Relaxed structures: P-3m1 Rb2PtC2(11-20) on Fd-3m Ge(111)

2 cells of Rb2PtC2(11-20) on 7 of Ge(111), with [1-10-1] along [2-31]; the film is strained by +2.0% and −1.1% in the plane and +0.7% along its normal. The learned potential PET-MAD placed the film on the substrate, for up to three pairs of terminations. DFT then relaxed up to 6 Å on each side of the interface, with the rest of the substrate held and the rest of the film rigid, and the same atoms of each slab alone.

The interface (36 C, 98 Ge, 7 H, 18 Pt and 36 Rb atoms), relaxed in r2SCAN+rVV10:
195
Lattice="-2.0004 10.3944 0 -8.0016 -6.9296 0 0 0 60.48" pbc="T T F"
H -7.991 -2.309 7.191
H -3.99 -2.309 7.191
H -5.991 1.156 7.191
H -1.99 1.156 7.191
H -7.991 4.621 7.191
H -3.99 4.621 7.191
H -1.99 8.085 7.191
Ge -7.993 -2.308 8.732
Ge -3.992 -2.308 8.732
Ge -5.992 1.157 8.732
Ge -1.992 1.157 8.732
Ge -7.993 4.622 8.732
Ge -3.992 4.622 8.732
Ge -1.992 8.086 8.732
Ge -7.994 -4.618 9.512
Ge -5.993 -1.153 9.512
Ge -1.992 -1.153 9.512
Ge -7.994 2.312 9.512
Ge -3.993 2.312 9.512
Ge -5.993 5.776 9.512
Ge -1.992 5.776 9.512
Ge -7.994 -4.619 11.957
Ge -5.994 -1.154 11.957
Ge -1.993 -1.154 11.957
Ge -7.994 2.31 11.957
Ge -3.993 2.31 11.957
Ge -5.994 5.775 11.957
Ge -1.993 5.775 11.957
Ge -5.994 -3.464 12.779
Ge -7.995 0 12.779
Ge -3.994 0 12.779
Ge -9.995 3.465 12.779
Ge -5.994 3.465 12.779
Ge -1.994 3.465 12.779
Ge -3.994 6.93 12.779
Ge -6.001 -3.465 15.228
Ge -8.002 0 15.228
Ge -4.001 0 15.228
Ge 0 0 15.228
Ge -6.001 3.465 15.228
Ge -2 3.465 15.228
Ge -4.001 6.93 15.228
Ge -8.002 -2.31 16.044
Ge -4.001 -2.31 16.044
Ge -6.001 1.155 16.044
Ge -2 1.155 16.044
Ge -8.002 4.62 16.044
Ge -4.001 4.62 16.044
Ge -2 8.084 16.044
Ge -8.002 -2.31 18.494
Ge -4.001 -2.31 18.494
Ge -6.001 1.155 18.494
Ge -2 1.155 18.494
Ge -8.002 4.62 18.494
Ge -4.001 4.62 18.494
Ge -2 8.084 18.494
Ge -8.002 -4.62 19.311
Ge -6.001 -1.155 19.311
Ge -2 -1.155 19.311
Ge -8.002 2.31 19.311
Ge -4.001 2.31 19.311
Ge -6.001 5.775 19.311
Ge -2 5.775 19.311
Ge -8.002 -4.62 21.761
Ge -6.001 -1.155 21.761
Ge -2 -1.155 21.761
Ge -8.002 2.31 21.761
Ge -4.001 2.31 21.761
Ge -6.001 5.775 21.761
Ge -2 5.775 21.761
Ge -6.001 -3.465 22.578
Ge -8.002 0 22.578
Ge -4.001 0 22.578
Ge 0 0 22.578
Ge -6.001 3.465 22.578
Ge -2 3.465 22.578
Ge -4.001 6.93 22.578
Ge -8.032 -0.002 25.036
Ge -3.998 -0.001 25.025
Ge -6.013 3.457 25.024
Ge -1.966 3.461 25.024
Ge -3.968 6.966 25.029
Ge -6.032 -3.46 25.053
Ge -2.012 10.38 25.053
Ge -3.98 4.623 25.722
Ge -4.002 -2.332 25.809
Ge -6.009 1.133 25.811
Ge -8.019 -2.284 25.928
Ge -2.02 1.166 25.872
Ge -8.003 4.612 25.865
Ge -1.977 8.095 25.958
Ge -3.954 4.658 28.183
Ge -3.993 -2.18 28.269
Ge -6 1 28.278
Ge -7.947 -2.32 28.406
Ge -1.869 1.072 28.365
Ge -8.116 4.625 28.363
Ge -2.017 8.146 28.456
Ge -3.961 2.284 28.551
Ge -6.029 5.799 28.557
Ge -7.869 2.291 29.184
Ge -2.027 5.798 29.204
Ge -8.014 -4.587 29.397
Ge -5.955 -1.192 29.415
Ge -2.035 -1.191 29.412
Pt -7.013 2.309 31.524
Pt -2.885 5.666 31.545
C -5.454 3.597 31.578
C -4.442 4.374 31.582
Rb -4.022 -3.289 31.73
Rb -3.914 0.828 31.674
C -8.466 0.936 31.711
C -1.418 7.029 31.722
Rb -0.077 0.062 31.896
Rb -7.827 -2.457 31.994
Pt -3.96 -1.222 34.447
Rb -7.041 0.152 34.418
Rb -3.088 3.549 34.38
Rb -6.821 4.38 34.383
Rb -2.845 7.834 34.415
Pt -7.95 -4.701 34.52
C -6.417 -3.399 34.514
C -5.462 -2.557 34.475
C -2.454 0.107 34.453
C -1.485 0.933 34.491
Rb -4.04 -3.328 37.103
Rb -7.853 -2.587 37.105
Rb -0.039 0.137 37.103
C -8.443 0.889 37.104
Rb -3.852 0.878 37.105
Pt -6.951 2.242 37.104
C -5.455 3.597 37.105
C -4.442 4.354 37.104
Pt -2.95 5.707 37.104
C -1.454 7.062 37.105
Pt -7.951 -4.687 39.798
C -6.455 -3.333 39.799
C -5.442 -2.575 39.798
Pt -3.95 -1.223 39.798
Rb -7.04 0.137 39.797
C -2.454 0.132 39.799
C -1.441 0.889 39.798
Rb -3.039 3.602 39.797
Rb -6.853 4.343 39.798
Rb -2.852 7.807 39.798
Rb -4.04 -3.328 42.491
Rb -7.853 -2.587 42.492
Rb -0.039 0.137 42.491
C -8.443 0.889 42.491
Rb -3.852 0.878 42.492
Pt -6.951 2.242 42.492
C -5.455 3.597 42.493
C -4.442 4.354 42.491
Pt -2.95 5.707 42.492
C -1.454 7.062 42.493
Pt -7.951 -4.687 45.186
C -6.455 -3.333 45.187
C -5.442 -2.575 45.185
Pt -3.95 -1.223 45.186
Rb -7.04 0.137 45.185
C -2.454 0.132 45.187
C -1.441 0.889 45.185
Rb -3.039 3.602 45.185
Rb -6.853 4.343 45.186
Rb -2.852 7.807 45.186
Rb -4.04 -3.328 47.879
Rb -7.853 -2.587 47.88
Rb -0.039 0.137 47.879
C -8.443 0.889 47.879
Rb -3.852 0.878 47.88
Pt -6.951 2.242 47.88
C -5.455 3.597 47.881
C -4.442 4.354 47.879
Pt -2.95 5.707 47.88
C -1.454 7.062 47.881
Rb -7.025 0.115 50.458
Rb -3.024 3.58 50.458
Rb -6.872 4.381 50.453
Rb -2.871 7.846 50.453
Pt -7.959 -4.693 50.689
C -6.446 -3.365 50.665
C -5.47 -2.553 50.665
Pt -3.958 -1.228 50.689
C -2.445 0.1 50.665
C -1.469 0.912 50.665
C -8.456 0.915 52.996
Pt -6.956 2.252 53
C -5.451 3.591 52.996
C -4.455 4.38 52.996
Pt -2.955 5.717 53
C -1.45 7.056 52.996
Rb -7.881 -2.304 53.233
Rb -3.881 1.161 53.233
Rb -6.03 6.801 53.236
Rb -2.029 10.266 53.236

The strained slab of P-3m1 Rb2PtC2(11-20) alone (36 C, 18 Pt and 36 Rb atoms), relaxed in r2SCAN+rVV10:
90
Lattice="-2.0004 10.3944 0 -8.0016 -6.9296 0 0 0 34.56" pbc="T T F"
Rb -7.906 -2.325 6.528
Rb -3.905 1.139 6.528
Rb -6.017 6.773 6.528
Rb -2.017 10.238 6.528
C -8.458 0.882 6.703
Pt -6.961 2.224 6.713
C -5.464 3.566 6.702
C -4.457 4.347 6.703
Pt -2.96 5.689 6.713
C -1.463 7.03 6.702
Pt -7.948 -4.698 9.08
C -6.434 -3.378 9.092
C -5.46 -2.553 9.093
Pt -3.947 -1.233 9.08
C -2.433 0.087 9.092
C -1.459 0.912 9.093
Rb -7.058 0.111 9.276
Rb -3.057 3.576 9.276
Rb -6.848 4.34 9.277
Rb -2.848 7.805 9.277
Rb -4.037 -3.341 11.891
Rb -7.851 -2.6 11.893
Rb -0.036 0.124 11.891
C -8.44 0.876 11.892
Rb -3.85 0.864 11.893
Pt -6.949 2.229 11.892
C -5.453 3.584 11.893
C -4.44 4.341 11.892
Pt -2.948 5.694 11.892
C -1.452 7.049 11.893
Pt -7.949 -4.701 14.586
C -6.453 -3.346 14.587
C -5.44 -2.589 14.585
Pt -3.948 -1.236 14.586
Rb -7.038 0.124 14.585
C -2.452 0.119 14.587
C -1.439 0.876 14.585
Rb -3.037 3.588 14.585
Rb -6.85 4.329 14.586
Rb -2.85 7.794 14.586
Rb -4.037 -3.341 17.279
Rb -7.851 -2.6 17.28
Rb -0.036 0.124 17.279
C -8.44 0.876 17.279
Rb -3.85 0.864 17.28
Pt -6.949 2.229 17.28
C -5.453 3.584 17.281
C -4.44 4.341 17.279
Pt -2.948 5.694 17.28
C -1.452 7.049 17.281
Pt -7.949 -4.701 19.974
C -6.453 -3.346 19.975
C -5.44 -2.589 19.973
Pt -3.948 -1.236 19.974
Rb -7.038 0.124 19.973
C -2.452 0.119 19.975
C -1.439 0.876 19.973
Rb -3.037 3.588 19.973
Rb -6.85 4.329 19.974
Rb -2.85 7.794 19.974
Rb -4.037 -3.341 22.666
Rb -7.851 -2.6 22.668
Rb -0.036 0.124 22.666
C -8.44 0.876 22.667
Rb -3.85 0.864 22.668
Pt -6.949 2.229 22.668
C -5.453 3.584 22.669
C -4.44 4.341 22.667
Pt -2.948 5.694 22.668
C -1.452 7.049 22.669
Rb -7.022 0.101 25.246
Rb -3.022 3.566 25.246
Rb -6.869 4.368 25.241
Rb -2.869 7.833 25.241
Pt -7.956 -4.706 25.477
C -6.444 -3.378 25.453
C -5.468 -2.566 25.453
Pt -3.955 -1.242 25.477
C -2.443 0.086 25.453
C -1.467 0.899 25.453
C -8.454 0.902 27.784
Pt -6.954 2.239 27.788
C -5.448 3.578 27.784
C -4.453 4.367 27.784
Pt -2.953 5.704 27.788
C -1.448 7.043 27.784
Rb -7.879 -2.317 28.021
Rb -3.878 1.148 28.021
Rb -6.028 6.788 28.024
Rb -2.027 10.253 28.024
